Relaxed crystal structures

HfTiB2 (Pmc21), relaxed in r2SCAN:
{"group": "Pmc2_1", "cell": {"a": 3.136, "b": 4.765, "c": 6.318}, "sites": [["Hf", "2a", 0, 0.8731, 0.177], ["Ti", "2b", 0.5, 0.6225, 0.8213], ["B", "2a", 0, 0.3588, 0.0327], ["B", "2b", 0.5, 0.1702, 0.9748]]}

HfZrOs2 (P4/mmm), relaxed in r2SCAN:
{"group": "P4/mmm", "cell": {"a": 3.259, "c": 6.516}, "sites": [["Hf", "1a", 0, 0, 0], ["Zr", "1b", 0, 0, 0.5], ["Os", "2h", 0.5, 0.5, 0.2477]]}

HfZrOs2 (Amm2), relaxed in r2SCAN:
{"group": "Amm2", "cell": {"a": 4.428, "b": 3.21, "c": 10.086}, "sites": [["Hf", "2a", 0, 0, 0.14], ["Zr", "2b", 0.5, 0, 0.8466], ["Os", "2a", 0, 0, 0.4074], ["Os", "2b", 0.5, 0, 0.5822]]}
